Relaxed crystal structures

ZrGe2N4 (P-3m1), relaxed in r2SCAN:
{"group": "P-3m1", "cell": {"a": 3.16, "c": 9.916}, "sites": [["Zr", "1a", 0, 0, 0], ["N", "2d", "1/3", "2/3", 0.1194], ["Ge", "2d", "1/3", "2/3", 0.3068], ["N", "2d", "2/3", "1/3", 0.3611]]}

CsZr2N3 (P-3m1), relaxed in r2SCAN:
{"group": "P-3m1", "cell": {"a": 3.341, "c": 9.713}, "sites": [["Cs", "1b", 0, 0, 0.5], ["Zr", "2d", "1/3", "2/3", 0.1465], ["N", "1a", 0, 0, 0], ["N", "2d", "2/3", "1/3", 0.244]]}

CsSc4Zr8N15 (C2/m), relaxed in r2SCAN:
{"group": "C2/m", "cell": {"a": 5.662, "b": 9.811, "c": 15.491, "beta": 97.01}, "sites": [["Cs", "2d", 0, 0.5, 0.5], ["Zr", "4i", 0.6965, 0, 0.0879], ["Sc", "8j", 0.6959, 0.3333, 0.0868], ["Zr", "4i", 0.0886, 0, 0.2669], ["Zr", "8j", 0.0904, 0.3329, 0.2668], ["N", "2a", 0, 0, 0], ["N", "4g", 0, 0.3365, 0], ["N", "4i", 0.392, 0, 0.1627], ["N", "8j", 0.3863, 0.3351, 0.1627], ["N", "4i", 0.7723, 0, 0.3209], ["N", "8j", 0.7752, 0.3344, 0.3201]]}

CsScHf3Zr8N16 (R-3m), relaxed in r2SCAN:
{"group": "R-3m", "cell": {"a": 6.572, "c": 38.562}, "sites": [["Cs", "3b", 0, 0, 0.5], ["Sc", "3a", 0, 0, 0], ["Hf", "9e", 0.5, 0, 0], ["Zr", "6c", 0, 0, 0.2594], ["Zr", "18h", 0.1661, 0.8339, 0.0727], ["N", "6c", 0, 0, 0.364], ["N", "18h", 0.8304, 0.1696, 0.031], ["N", "6c", 0, 0, 0.0928], ["N", "18h", 0.4983, 0.5017, 0.0937]]}

CsScHf3Zr8N16 (R3m), relaxed in r2SCAN:
{"group": "R3m", "cell": {"a": 6.571, "c": 38.521}, "sites": [["Cs", "3a", 0, 0, 0.4992], ["Sc", "3a", 0, 0, -0.0001], ["Zr", "9b", 0.5, 0.5, 0], ["Zr", "3a", 0, 0, 0.259], ["Zr", "3a", 0, 0, 0.7413], ["Hf", "9b", 0.1657, 0.8343, 0.0723], ["Zr", "9b", 0.834, 0.166, 0.9269], ["N", "3a", 0, 0, 0.3645], ["N", "3a", 0, 0, 0.6356], ["N", "9b", 0.8324, 0.1676, 0.0314], ["N", "9b", 0.1687, 0.8313, 0.9686], ["N", "3a", 0, 0, 0.0923], ["N", "3a", 0, 0, 0.9067], ["N", "9b", 0.4969, 0.5031, 0.0933], ["N", "9b", 0.5016, 0.4984, 0.9059]]}

CsScHf3Zr8N16 (P-3m1), relaxed in r2SCAN:
{"group": "P-3m1", "cell": {"a": 6.843, "c": 13.201}, "sites": [["Cs", "1b", 0, 0, 0.5], ["Sc", "1a", 0, 0, 0], ["Hf", "3e", 0.5, 0, 0], ["Zr", "2d", "1/3", "2/3", 0.2399], ["Zr", "6i", 0.8326, 0.1674, 0.2342], ["N", "2d", "1/3", "2/3", 0.0845], ["N", "6i", 0.8293, 0.1707, 0.0806], ["N", "2d", "2/3", "1/3", 0.2799], ["N", "6i", 0.1653, 0.8347, 0.2823]]}
